Relaxed structures from a DFT study of these cases:
- the reaction O-H* + MoCl5 → O-MoCl4* + HCl at a full inhibitor layer of butylphosphonic acid (bound by BuPO3H2 + OH* → PC4H10O3* + H2O; 0.7 per nm²) on methylated amorphous SiO2 (a model of SiOCH), with 2.8 Si-CH3 and 1.4 OH per nm²
- the reaction [C4H9O3P]H* + MoCl5 → [C4H9O3P]MoCl4* + HCl at a full inhibitor layer of butylphosphonic acid (bound by BuPO3H2 + OH* → PC4H10O3* + H2O; 0.7 per nm²) on methylated amorphous SiO2 (a model of SiOCH), with 2.8 Si-CH3 and 1.4 OH per nm²
- MoCl5 adsorbed on a full inhibitor layer of butylphosphonic acid (bound by BuPO3H2 + OH* → PC4H10O3* + H2O; 0.7 per nm²) on methylated amorphous SiO2 (a model of SiOCH), with 2.8 Si-CH3 and 1.4 OH per nm²

They can include metastable forms and reference structures, such as a clean host or a free molecule. Learned potentials proposed many of the starting structures, and made any amorphous part.

A slab (C8Cl5H29MoO58PSi29, net moment 1 μB), relaxed in r2SCAN+rVV10 with the first 34 atoms held:
131
Lattice="12.0481 0 0 -0.1842 12.0409 0 0 0 27.5" pbc="T T F"
H 6.495 8.504 6
H 1.397 2.37 6.221
H 5.891 4.253 6.189
H 11.44 11.547 6.235
O 0.269 11.591 6.618
O 0.771 2.226 6.933
O 8.161 3.645 7.092
H 10.633 4.226 7.212
Si 6.606 3.958 7.436
Si 6.571 8.685 7.449
Si 0.771 0.764 7.654
O 7.192 10.182 7.743
H 2.94 4.14 7.884
Si 9.444 3.98 8.027
O 5.941 2.668 8.148
O 7.549 7.546 8.092
O 5.076 8.57 8.086
O 2.237 0.405 8.21
O 6.488 5.182 8.481
O 9.145 0.083 8.704
O 11.695 0.874 8.784
O 9.067 5.368 8.81
O 3.884 10.753 8.875
O 9.703 2.679 8.951
Si 7.654 6.183 8.968
Si 7.948 10.878 9
Si 3.326 0.06 9.347
Si 10.2 1.178 9.301
Si 4.285 9.267 9.312
O 8.806 9.659 9.647
O 2.968 8.441 9.835
O 6.863 11.426 10.101
O 5.329 9.28 10.562
O 2.308 11.819 10.685
Si 3.017 4.298 9.33
O 3.009 5.893 9.464
O 4.47 1.165 9.661
Si 5.365 2.514 9.667
O 4.386 3.747 9.99
O 1.806 3.593 10.148
O 7.306 6.461 10.517
Si 2.848 7.022 10.578
O 6.537 2.616 10.803
O 10.33 1.098 10.905
Si 9.196 9.479 11.216
O 1.407 6.787 11.287
O 11.731 3.278 11.542
O 10.668 10.037 11.5
O 4.136 7.027 11.577
Si 1.306 3.319 11.666
O 9.013 7.966 11.722
Si 7.089 11.467 11.714
Si 10.465 2.357 11.912
O 9.032 3.163 11.863
Si 4.963 8.4 11.916
Si 7.574 2.409 12.033
Si 7.667 7.088 11.956
Si 2.006 0.292 12.135
O 7.941 0.844 12.069
O 8.171 10.351 12.099
O 1.959 1.927 12.216
O 0.315 11.829 12.346
O 6.403 7.966 12.516
O 1.706 4.574 12.64
O 5.853 11.266 12.729
Si 1.169 6.12 12.755
Si 11.429 10.608 12.803
O 3.957 9.247 12.851
O 7.985 5.96 13.042
O 0.246 9.354 13.322
O 2.738 11.62 13.265
O 10.754 1.842 13.41
O 11.716 6.1 13.368
O 7.058 2.758 13.528
O 1.937 7.182 13.733
H 9.182 3.895 13.77
O 10.404 11.271 13.907
Si 3.351 10.274 13.953
Si 1.133 8.474 14.363
Si 5.967 11.232 14.397
Si 10.279 0.729 14.464
Si 8.484 5.784 14.588
H 7.113 9.122 14.638
O 9.11 4.271 14.657
H 8.291 10.417 14.776
O 6.214 0.717 14.907
O 8.762 1.047 14.865
Si 7.335 1.881 14.914
Si 11.304 6.467 14.942
O 9.719 6.801 14.921
O 2.259 9.505 14.882
O 4.539 10.688 14.934
C 7.277 10.125 15.035
O 0.079 7.822 15.396
H 6.211 5.58 15.49
H 6.888 7.191 15.745
O 11.232 0.967 15.79
H 11.323 4.17 15.802
C 7.116 6.123 15.762
H 0.833 4.987 16.07
C 11.795 5.11 16.084
H 7.195 10.087 16.124
H 1.8 1.795 16.437
H 6.204 3.423 16.417
C 7.1 2.802 16.477
H 4.131 0.551 16.669
H 7.948 3.419 16.755
H 7.387 5.867 16.787
H 11.504 5.365 17.107
H 1.684 11.519 17.211
P 11.084 0.864 17.344
H 6.927 2.062 17.262
Cl 9.587 8.824 17.374
C 1.759 1.617 17.517
C 3.846 0.223 17.67
O 10.905 11.447 17.737
C 2.333 0.241 17.845
O 9.763 1.583 17.763
H 0.021 2.886 17.847
H 4.072 11.265 17.816
C 0.338 1.854 18.029
H 2.39 2.384 17.978
H 9.071 0.945 18.087
H 4.322 0.893 18.392
Cl 7.927 11.307 18.643
H 1.888 12.014 18.875
H 0.277 1.689 19.11
Mo 10.025 10.187 19.153
Cl 0.033 9.215 19.441
Cl 10.494 11.892 20.648
Cl 9.023 8.936 20.734

A slab (C8Cl5H29MoO58PSi29, net moment 1 μB), relaxed in r2SCAN+rVV10 with the first 34 atoms held:
131
Lattice="12.0481 0 0 -0.1842 12.0409 0 0 0 27.5" pbc="T T F"
H 6.495 8.504 6
H 1.397 2.37 6.221
H 5.891 4.253 6.189
H 11.44 11.547 6.235
O 0.269 11.591 6.618
O 0.771 2.226 6.933
O 8.161 3.645 7.092
H 10.633 4.226 7.212
Si 6.606 3.958 7.436
Si 6.571 8.685 7.449
Si 0.771 0.764 7.654
O 7.192 10.182 7.743
H 2.94 4.14 7.884
Si 9.444 3.98 8.027
O 5.941 2.668 8.148
O 7.549 7.546 8.092
O 5.076 8.57 8.086
O 2.237 0.405 8.21
O 6.488 5.182 8.481
O 9.145 0.083 8.704
O 11.695 0.874 8.784
O 9.067 5.368 8.81
O 3.884 10.753 8.875
O 9.703 2.679 8.951
Si 7.654 6.183 8.968
Si 7.948 10.878 9
Si 3.326 0.06 9.347
Si 10.2 1.178 9.301
Si 4.285 9.267 9.312
O 8.806 9.659 9.647
O 2.968 8.441 9.835
O 6.863 11.426 10.101
O 5.329 9.28 10.562
O 2.308 11.819 10.685
Si 3.017 4.299 9.331
O 3.004 5.893 9.471
O 4.47 1.166 9.661
Si 5.366 2.514 9.67
O 4.387 3.749 9.989
O 1.806 3.591 10.148
O 7.307 6.458 10.517
Si 2.845 7.025 10.584
O 6.532 2.616 10.815
O 10.33 1.095 10.903
Si 9.197 9.477 11.214
O 1.405 6.793 11.298
O 11.728 3.278 11.537
O 10.675 10.025 11.488
O 4.133 7.032 11.583
Si 1.302 3.32 11.665
O 9.015 7.964 11.718
Si 7.092 11.469 11.715
Si 10.463 2.356 11.907
O 9.033 3.164 11.859
Si 4.967 8.4 11.917
Si 7.577 2.408 12.041
Si 7.671 7.085 11.956
Si 2.003 0.294 12.131
O 7.948 0.845 12.066
O 8.174 10.352 12.097
O 1.956 1.928 12.215
O 0.311 11.831 12.333
O 6.406 7.963 12.512
O 1.699 4.574 12.641
O 5.858 11.28 12.738
Si 1.165 6.12 12.764
Si 11.439 10.598 12.786
O 3.975 9.254 12.861
O 7.992 5.961 13.043
O 0.276 9.355 13.299
O 2.729 11.618 13.264
O 10.756 1.831 13.399
O 11.713 6.111 13.382
O 7.08 2.75 13.545
H 9.203 3.91 13.746
O 1.941 7.174 13.744
O 10.409 11.248 13.889
Si 3.356 10.281 13.954
Si 10.29 0.706 14.444
Si 1.141 8.475 14.358
Si 5.972 11.238 14.407
O 9.154 4.283 14.635
Si 8.496 5.784 14.588
H 7.085 9.107 14.583
H 8.282 10.379 14.784
O 6.237 0.718 14.932
O 8.783 1.023 14.87
Si 7.368 1.872 14.931
O 9.714 6.818 14.934
O 2.272 9.498 14.882
O 4.529 10.722 14.944
Si 11.3 6.483 14.958
C 7.26 10.092 15.019
O 0.071 7.853 15.393
H 6.219 5.536 15.454
O 11.275 0.939 15.749
H 11.369 4.187 15.837
C 7.114 6.081 15.756
H 6.877 7.147 15.768
H 0.847 5.056 16.12
C 11.806 5.146 16.113
H 7.168 10.011 16.104
H 1.619 11.948 16.123
C 7.211 2.784 16.508
H 6.294 3.372 16.537
H 4.046 1.049 16.646
H 8.061 3.426 16.715
H 7.372 5.797 16.777
H 11.49 5.392 17.13
H 0.999 10.715 17.213
C 1.507 11.683 17.18
P 11.195 0.674 17.277
H 7.145 2.028 17.295
H 3.403 10.719 17.35
O 10.325 11.39 17.535
C 3.922 0.77 17.696
H 1.198 1.711 17.722
O 10.379 1.887 17.843
Cl 9.212 8.59 17.759
C 2.885 11.555 17.825
C 0.816 0.697 17.868
H 4.917 0.605 18.11
H 3.487 1.619 18.228
Cl 7.504 11.395 18.444
H 10.076 1.69 18.76
H 0.76 0.518 18.948
H 2.76 11.289 18.88
Mo 9.474 10.396 19.154
Cl 11.625 9.735 19.64
Cl 10.108 0.34 20.44
Cl 8.471 9.405 20.905

A slab (C8H29O58PSi29), relaxed in r2SCAN+rVV10 with the first 34 atoms held:
125
Lattice="12.0481 0 0 -0.1842 12.0409 0 0 0 25" pbc="T T F"
H 6.495 8.504 6
H 1.397 2.37 6.221
H 5.891 4.253 6.189
H 11.44 11.547 6.236
O 0.269 11.591 6.618
O 0.771 2.226 6.933
O 8.161 3.645 7.092
H 10.633 4.226 7.212
Si 6.606 3.958 7.436
Si 6.571 8.685 7.449
Si 0.771 0.764 7.654
O 7.192 10.182 7.744
H 2.94 4.14 7.884
Si 9.444 3.98 8.027
O 5.941 2.668 8.148
O 7.549 7.546 8.092
O 5.076 8.57 8.086
O 2.237 0.405 8.21
O 6.488 5.182 8.481
O 9.145 0.083 8.704
O 11.695 0.874 8.784
O 9.067 5.368 8.81
O 3.884 10.753 8.875
O 9.703 2.679 8.951
Si 7.654 6.183 8.968
Si 7.948 10.878 9.001
Si 3.326 0.06 9.347
Si 10.2 1.178 9.301
Si 4.285 9.267 9.312
O 8.806 9.659 9.647
O 2.968 8.441 9.835
O 6.863 11.426 10.101
O 5.329 9.28 10.562
O 2.308 11.819 10.685
Si 3.014 4.299 9.33
O 3.007 5.893 9.467
O 4.471 1.165 9.662
Si 5.364 2.516 9.667
O 4.383 3.748 9.989
O 1.803 3.593 10.148
O 7.309 6.462 10.518
Si 2.847 7.024 10.58
O 6.535 2.628 10.803
O 10.323 1.09 10.903
Si 9.203 9.482 11.213
O 1.405 6.793 11.29
O 11.727 3.267 11.535
O 10.681 10.029 11.488
O 4.136 7.03 11.579
Si 1.3 3.315 11.664
O 9.019 7.969 11.719
Si 7.092 11.467 11.715
Si 10.463 2.345 11.915
O 9.034 3.162 11.863
Si 4.97 8.399 11.916
Si 7.573 2.417 12.032
Si 7.676 7.091 11.955
Si 2.006 0.292 12.134
O 7.929 0.851 12.065
O 8.182 10.358 12.096
O 1.962 1.927 12.214
O 0.316 11.829 12.34
O 6.409 7.965 12.517
O 1.69 4.574 12.64
O 5.865 11.26 12.745
Si 1.158 6.12 12.754
Si 11.432 10.606 12.795
O 3.973 9.247 12.86
O 8.005 5.965 13.04
O 0.261 9.357 13.314
O 2.736 11.615 13.265
O 10.754 1.828 13.405
O 11.701 6.119 13.364
O 7.058 2.77 13.529
O 1.933 7.173 13.735
H 9.214 3.89 13.752
O 10.399 11.256 13.888
Si 3.357 10.274 13.954
Si 1.134 8.471 14.358
Si 5.968 11.246 14.413
Si 10.287 0.712 14.469
O 9.144 4.268 14.639
Si 8.5 5.772 14.584
H 8.285 10.392 14.718
O 8.754 1.029 14.829
H 7.064 9.129 14.773
O 6.2 0.738 14.912
Si 7.349 1.876 14.898
Si 11.308 6.465 14.949
O 2.272 9.489 14.88
O 4.534 10.704 14.947
O 9.718 6.795 14.961
C 7.285 10.155 15.07
H 6.225 5.482 15.442
O 0.073 7.834 15.397
C 7.101 6.061 15.737
H 6.828 7.118 15.713
O 11.223 0.958 15.782
H 11.415 4.145 15.763
H 0.878 5.029 16.063
C 11.835 5.103 16.066
H 7.29 10.21 16.162
H 1.312 11.738 16.183
H 3.761 0.827 16.541
C 7.205 2.767 16.496
H 6.294 3.364 16.544
H 8.061 3.403 16.705
H 7.358 5.813 16.767
H 11.523 5.304 17.093
P 10.981 0.632 17.322
H 7.124 1.995 17.267
H 0.726 10.549 17.334
H 3.139 10.517 17.338
C 1.248 11.507 17.252
C 3.709 0.57 17.602
O 9.902 11.533 17.554
H 1.047 1.542 17.808
C 2.66 11.374 17.818
H 4.731 0.394 17.942
C 0.604 0.552 17.944
O 10.422 2.011 17.92
H 3.328 1.437 18.145
H 9.508 1.898 18.206
H 2.6 11.143 18.887
H 0.536 0.368 19.021

A slab (C8H29O58PSi29), relaxed in r2SCAN+rVV10 with the first 34 atoms held:
125
Lattice="12.0481 0 0 -0.1842 12.0409 0 0 0 25" pbc="T T F"
H 6.495 8.504 6
H 1.397 2.37 6.221
H 5.891 4.253 6.189
H 11.44 11.547 6.236
O 0.269 11.591 6.618
O 0.771 2.226 6.933
O 8.161 3.645 7.092
H 10.633 4.226 7.212
Si 6.606 3.958 7.436
Si 6.571 8.685 7.449
Si 0.771 0.764 7.654
O 7.192 10.182 7.744
H 2.94 4.14 7.884
Si 9.444 3.98 8.027
O 5.941 2.668 8.148
O 7.549 7.546 8.092
O 5.076 8.57 8.086
O 2.237 0.405 8.21
O 6.488 5.182 8.481
O 9.145 0.083 8.704
O 11.695 0.874 8.784
O 9.067 5.368 8.81
O 3.884 10.753 8.875
O 9.703 2.679 8.951
Si 7.654 6.183 8.968
Si 7.948 10.878 9.001
Si 3.326 0.06 9.347
Si 10.2 1.178 9.301
Si 4.285 9.267 9.312
O 8.806 9.659 9.647
O 2.968 8.441 9.835
O 6.863 11.426 10.101
O 5.329 9.28 10.562
O 2.308 11.819 10.685
Si 3.014 4.299 9.332
O 3.001 5.892 9.473
O 4.47 1.166 9.662
Si 5.362 2.516 9.665
O 4.386 3.75 9.989
O 1.809 3.587 10.154
O 7.308 6.46 10.517
Si 2.844 7.025 10.585
O 6.54 2.628 10.794
O 10.325 1.094 10.906
Si 9.209 9.482 11.212
O 1.403 6.796 11.296
O 11.73 3.27 11.536
O 10.69 10.016 11.486
O 4.136 7.03 11.581
Si 1.303 3.313 11.67
O 9.021 7.969 11.719
Si 7.096 11.47 11.712
Si 10.467 2.35 11.917
O 9.036 3.163 11.869
Si 4.973 8.397 11.915
Si 7.572 2.42 12.025
Si 7.679 7.09 11.95
Si 2.003 0.282 12.14
O 7.932 0.854 12.064
O 8.182 10.356 12.093
O 1.956 1.92 12.222
O 0.312 11.821 12.355
O 6.414 7.961 12.517
O 1.684 4.576 12.644
O 5.865 11.271 12.736
Si 1.144 6.124 12.759
Si 11.428 10.595 12.804
O 3.996 9.252 12.862
O 8.013 5.963 13.033
O 0.24 9.349 13.346
O 2.733 11.597 13.264
O 10.762 1.845 13.417
O 11.678 6.101 13.353
O 7.04 2.783 13.513
H 9.199 3.885 13.74
O 1.895 7.167 13.759
O 10.334 11.257 13.836
Si 3.355 10.261 13.962
Si 10.257 0.709 14.437
Si 1.115 8.48 14.404
Si 5.953 11.262 14.399
O 9.134 4.257 14.63
Si 8.49 5.761 14.578
H 7.061 9.143 14.726
H 8.272 10.418 14.723
O 8.737 1.052 14.809
O 6.195 0.75 14.903
Si 7.333 1.898 14.888
Si 11.301 6.439 14.94
O 2.316 9.436 14.882
O 4.531 10.718 14.949
O 9.708 6.775 14.985
C 7.27 10.162 15.056
H 6.205 5.474 15.406
O 0.052 7.798 15.42
H 11.417 4.103 15.715
C 7.074 6.059 15.71
H 6.796 7.114 15.663
O 11.142 0.846 15.81
H 0.876 4.989 16.027
C 11.833 5.057 16.036
H 7.235 10.188 16.148
O 0.269 10.733 16.135
H 3.902 1.744 16.444
C 7.184 2.79 16.482
H 6.266 3.376 16.529
H 8.034 3.432 16.693
H 7.31 5.824 16.748
P 11.436 11.716 16.775
H 1.371 1.92 16.918
H 10.018 10.146 17.028
H 2.377 11.733 16.968
H 11.525 5.244 17.067
H 4.859 0.584 17.344
H 7.119 2.024 17.259
O 10.065 11.071 17.3
C 3.992 1.241 17.409
C 2.732 0.454 17.733
C 1.505 1.352 17.846
C 0.215 0.585 18.171
H 4.193 2.001 18.17
H 11.467 1.26 18.497
H 1.671 2.094 18.634
H 2.678 11.955 18.678
H 0.2 11.906 18.977

A slab (C8Cl5H29MoO58PSi29, net moment 1 μB), relaxed in r2SCAN+rVV10 with the first 34 atoms held:
131
Lattice="12.0481 0 0 -0.1842 12.0409 0 0 0 27.5" pbc="T T F"
H 6.495 8.504 6
H 1.397 2.37 6.221
H 5.891 4.253 6.189
H 11.44 11.547 6.235
O 0.269 11.591 6.618
O 0.771 2.226 6.933
O 8.161 3.645 7.092
H 10.633 4.226 7.212
Si 6.606 3.958 7.436
Si 6.571 8.685 7.449
Si 0.771 0.764 7.654
O 7.192 10.182 7.743
H 2.94 4.14 7.884
Si 9.444 3.98 8.027
O 5.941 2.668 8.148
O 7.549 7.546 8.092
O 5.076 8.57 8.086
O 2.237 0.405 8.21
O 6.488 5.182 8.481
O 9.145 0.083 8.704
O 11.695 0.874 8.784
O 9.067 5.368 8.81
O 3.884 10.753 8.875
O 9.703 2.679 8.951
Si 7.654 6.183 8.968
Si 7.948 10.878 9
Si 3.326 0.06 9.347
Si 10.2 1.178 9.301
Si 4.285 9.267 9.312
O 8.806 9.659 9.647
O 2.968 8.441 9.835
O 6.863 11.426 10.101
O 5.329 9.28 10.562
O 2.308 11.819 10.685
Si 3.014 4.308 9.327
O 3.043 5.904 9.443
O 4.471 1.164 9.659
Si 5.354 2.518 9.656
O 4.375 3.746 9.987
O 1.804 3.636 10.169
O 7.362 6.358 10.559
Si 2.85 7.02 10.564
O 6.535 2.656 10.762
O 10.309 1.074 10.906
O 1.388 6.791 11.22
Si 9.21 9.476 11.215
O 11.709 3.244 11.486
O 10.693 9.997 11.505
O 4.121 7.032 11.586
Si 1.268 3.324 11.667
O 9.011 7.955 11.717
Si 7.105 11.487 11.719
O 9.04 3.189 11.752
Si 10.436 2.356 11.894
Si 4.965 8.399 11.903
Si 7.589 2.476 11.972
Si 7.688 7.054 11.97
Si 1.996 0.293 12.137
O 7.894 0.895 12.053
O 8.197 10.372 12.091
O 1.952 1.939 12.217
O 0.298 11.849 12.332
O 6.422 7.962 12.44
O 1.533 4.606 12.66
Si 1.052 6.175 12.684
Si 11.43 10.621 12.809
O 5.91 11.256 12.783
O 4.029 9.262 12.877
O 11.554 6.359 13.172
O 2.731 11.589 13.246
O 7.955 6.077 13.267
O 0.277 9.383 13.329
O 10.721 1.868 13.407
O 7.086 2.923 13.447
O 1.868 7.148 13.699
O 10.308 11.278 13.819
Si 3.369 10.274 13.967
Si 10.18 0.725 14.407
Si 1.149 8.478 14.356
Si 5.936 11.389 14.444
O 8.651 1.096 14.711
Si 11.092 6.684 14.736
H 6.19 8.316 14.654
H 8.023 10.029 14.694
O 6.061 0.928 14.792
Si 7.279 1.994 14.794
Si 8.116 6.721 14.77
O 9.6 7.381 14.759
H 3.999 2.934 14.854
O 2.373 9.375 14.873
H 10.549 4.321 15.049
O 4.534 10.763 14.956
H 5.793 6.659 15.071
H 2.06 1.432 15.187
H 2.581 3.905 15.239
C 6.508 7.474 15.25
C 7.313 10.541 15.343
H 0.186 4.675 15.373
O 0.056 7.821 15.373
C 11.214 5.033 15.547
O 0.621 11.242 15.524
C 3.27 3.154 15.636
O 10.951 0.873 15.852
H 7.862 11.264 15.942
H 6.879 9.828 16.04
C 2.53 1.892 16.06
O 8.308 5.738 16.177
C 7.244 2.946 16.343
H 6.538 3.773 16.303
H 6.449 7.732 16.304
H 3.245 1.15 16.433
H 3.8 3.603 16.481
P 11.837 11.946 16.507
H 8.231 3.325 16.598
H 11.03 5.011 16.617
H 0.705 2.835 16.717
C 1.475 2.174 17.127
H 6.936 2.278 17.148
H 11.052 10.01 17.111
O 10.943 10.932 17.386
C 0.798 0.927 17.713
Mo 8.318 6.125 17.937
H 1.937 2.719 17.957
Cl 10.418 7.112 18.127
H 1.531 0.276 18.201
H 9.361 11.579 18.211
H 0.056 1.205 18.468
Cl 6.212 5.398 18.524
Cl 7.596 8.177 18.646
Cl 8.568 0.239 18.692
Cl 9.156 4.407 19.147

A slab (C8Cl4H28MoO58PSi29, net moment 1 μB), relaxed in r2SCAN+rVV10 with the first 34 atoms held:
129
Lattice="12.0481 0 0 -0.1842 12.0409 0 0 0 27.5" pbc="T T F"
H 6.495 8.504 6
H 1.397 2.37 6.221
H 5.891 4.253 6.189
H 11.44 11.547 6.235
O 0.269 11.591 6.618
O 0.771 2.226 6.933
O 8.161 3.645 7.092
H 10.633 4.226 7.212
Si 6.606 3.958 7.436
Si 6.571 8.685 7.449
Si 0.771 0.764 7.654
O 7.192 10.182 7.743
H 2.94 4.14 7.884
Si 9.444 3.98 8.027
O 5.941 2.668 8.148
O 7.549 7.546 8.092
O 5.076 8.57 8.086
O 2.237 0.405 8.21
O 6.488 5.182 8.481
O 9.145 0.083 8.704
O 11.695 0.874 8.784
O 9.067 5.368 8.81
O 3.884 10.753 8.875
O 9.703 2.679 8.951
Si 7.654 6.183 8.968
Si 7.948 10.878 9
Si 3.326 0.06 9.347
Si 10.2 1.178 9.301
Si 4.285 9.267 9.312
O 8.806 9.659 9.647
O 2.968 8.441 9.835
O 6.863 11.426 10.101
O 5.329 9.28 10.562
O 2.308 11.819 10.685
Si 3.004 4.309 9.329
O 3.015 5.904 9.46
O 4.471 1.168 9.665
Si 5.353 2.527 9.658
O 4.37 3.753 9.981
O 1.801 3.621 10.168
O 7.356 6.36 10.554
Si 2.839 7.026 10.577
O 6.533 2.696 10.765
O 10.325 1.08 10.906
Si 9.222 9.473 11.208
O 1.388 6.804 11.261
O 11.721 3.258 11.514
O 10.721 9.962 11.475
O 4.115 7.04 11.593
Si 1.282 3.325 11.675
O 9.006 7.956 11.718
Si 7.121 11.493 11.722
O 9.058 3.197 11.755
Si 10.452 2.357 11.902
Si 4.962 8.404 11.905
O 7.887 0.917 12.006
Si 7.599 2.498 11.962
Si 7.68 7.058 11.962
Si 2.004 0.291 12.138
O 8.23 10.391 12.086
O 1.953 1.933 12.221
O 0.316 11.82 12.342
O 6.42 7.968 12.433
O 1.587 4.603 12.661
Si 1.087 6.167 12.727
Si 11.449 10.578 12.786
O 5.963 11.255 12.829
O 4.042 9.276 12.885
O 7.933 6.071 13.249
O 11.593 6.283 13.242
O 0.29 9.348 13.325
O 2.744 11.602 13.253
O 10.742 1.843 13.408
O 7.118 2.932 13.453
O 1.891 7.155 13.737
O 10.324 11.23 13.783
Si 3.382 10.285 13.974
Si 10.194 0.669 14.371
Si 1.152 8.483 14.394
Si 5.947 11.425 14.486
O 8.642 0.998 14.593
H 6.366 8.507 14.615
Si 8.12 6.717 14.743
O 6.058 0.972 14.803
Si 7.334 1.971 14.769
H 3.821 2.5 14.77
Si 11.123 6.646 14.794
O 9.622 7.312 14.764
O 2.37 9.411 14.881
H 8.06 10.126 14.922
H 5.789 6.904 15.048
O 4.541 10.784 14.966
H 2.407 3.506 15.08
H 10.611 4.291 15.226
C 6.593 7.633 15.205
H 1.858 1.058 15.277
O 0.071 7.801 15.404
C 3.102 2.795 15.535
C 7.29 10.64 15.499
H 0.216 4.707 15.646
C 11.228 5.052 15.71
O 10.919 0.806 15.833
O 0.337 10.886 15.823
C 2.366 1.585 16.091
O 8.155 5.709 16.128
H 7.785 11.399 16.101
H 6.831 9.94 16.192
H 3.647 3.322 16.324
H 6.569 7.91 16.26
C 7.507 2.81 16.372
H 3.083 0.866 16.503
H 8.464 3.321 16.461
H 6.701 3.509 16.579
H 0.608 2.648 16.727
P 11.591 11.792 16.665
H 10.961 5.119 16.763
H 7.476 2.03 17.139
C 1.35 1.972 17.161
H 10.504 10.082 17.393
O 10.505 11.036 17.557
C 0.619 0.793 17.814
Mo 7.89 6.198 17.86
H 1.855 2.535 17.953
Cl 5.745 5.338 18.025
Cl 9.936 7.327 18.015
H 1.32 0.13 18.331
H 11.947 1.146 18.557
Cl 7.036 8.06 18.859
Cl 8.663 4.643 19.27

A slab (C8Cl5H29MoO58PSi29, net moment 1 μB), relaxed in r2SCAN+rVV10 with the first 34 atoms held:
131
Lattice="12.0481 0 0 -0.1842 12.0409 0 0 0 27.5" pbc="T T F"
H 6.495 8.504 6
H 1.397 2.37 6.221
H 5.891 4.253 6.189
H 11.44 11.547 6.235
O 0.269 11.591 6.618
O 0.771 2.226 6.933
O 8.161 3.645 7.092
H 10.633 4.226 7.212
Si 6.606 3.958 7.436
Si 6.571 8.685 7.449
Si 0.771 0.764 7.654
O 7.192 10.182 7.743
H 2.94 4.14 7.884
Si 9.444 3.98 8.027
O 5.941 2.668 8.148
O 7.549 7.546 8.092
O 5.076 8.57 8.086
O 2.237 0.405 8.21
O 6.488 5.182 8.481
O 9.145 0.083 8.704
O 11.695 0.874 8.784
O 9.067 5.368 8.81
O 3.884 10.753 8.875
O 9.703 2.679 8.951
Si 7.654 6.183 8.968
Si 7.948 10.878 9
Si 3.326 0.06 9.347
Si 10.2 1.178 9.301
Si 4.285 9.267 9.312
O 8.806 9.659 9.647
O 2.968 8.441 9.835
O 6.863 11.426 10.101
O 5.329 9.28 10.562
O 2.308 11.819 10.685
Si 3.016 4.298 9.331
O 3.005 5.892 9.471
O 4.471 1.166 9.662
Si 5.368 2.515 9.67
O 4.386 3.748 9.989
O 1.805 3.593 10.15
O 7.308 6.461 10.518
Si 2.849 7.025 10.583
O 6.537 2.628 10.81
O 10.328 1.089 10.903
Si 9.201 9.48 11.213
O 1.41 6.795 11.3
O 11.728 3.27 11.54
O 10.681 10.024 11.479
O 4.137 7.032 11.582
Si 1.301 3.316 11.666
O 9.017 7.968 11.721
Si 7.089 11.466 11.715
Si 10.47 2.34 11.92
O 9.042 3.154 11.873
Si 4.967 8.404 11.919
Si 7.576 2.412 12.041
Si 7.672 7.09 11.955
Si 2.007 0.291 12.134
O 7.931 0.847 12.062
O 8.182 10.358 12.096
O 1.958 1.925 12.216
O 0.32 11.817 12.339
O 6.407 7.966 12.516
O 1.696 4.571 12.644
O 5.856 11.257 12.733
Si 1.168 6.118 12.762
Si 11.438 10.591 12.785
O 3.966 9.248 12.863
O 7.998 5.966 13.042
O 0.261 9.334 13.295
O 2.742 11.623 13.263
O 10.781 1.812 13.406
O 11.712 6.116 13.372
O 7.079 2.767 13.542
H 9.194 3.889 13.736
O 1.939 7.167 13.752
O 10.407 11.232 13.887
Si 3.356 10.283 13.956
Si 1.14 8.473 14.353
Si 5.965 11.239 14.403
Si 10.298 0.693 14.458
O 9.183 4.281 14.619
Si 8.504 5.77 14.582
H 7.054 9.105 14.682
H 8.273 10.374 14.728
O 8.772 1.008 14.812
O 6.225 0.727 14.895
Si 7.37 1.865 14.915
Si 11.307 6.47 14.948
O 9.72 6.806 14.95
O 2.259 9.508 14.876
O 4.532 10.71 14.947
C 7.264 10.115 15.036
O 0.071 7.846 15.398
H 6.237 5.485 15.454
C 7.119 6.054 15.75
H 6.853 7.114 15.745
O 11.241 0.901 15.779
H 11.409 4.171 15.802
H 3.917 1.536 16.129
H 0.873 5.056 16.099
C 11.83 5.132 16.095
H 7.205 10.13 16.127
H 1.407 2.306 16.423
C 7.237 2.756 16.505
H 6.34 3.374 16.543
H 8.108 3.368 16.723
H 7.381 5.786 16.774
H 2.11 0.006 16.976
H 11.514 5.364 17.115
C 3.888 1.206 17.17
Cl 9.67 9.061 17.242
H 4.568 0.359 17.259
P 11.128 0.587 17.325
H 7.148 1.989 17.278
C 1.521 2.022 17.474
O 11.633 11.22 17.455
C 2.474 0.837 17.589
O 9.737 0.634 17.826
H 4.28 2.014 17.793
H 1.969 2.885 17.978
C 0.142 1.798 18.097
H 11.6 2.72 18.081
Cl 1.578 9.201 18.109
H 8.238 11.916 18.244
Mo 11.45 9.55 18.471
H 2.475 0.473 18.623
Cl 7.083 11.344 18.606
H 0.227 1.501 19.147
Cl 11.271 7.54 19.582
Cl 11.075 10.712 20.331
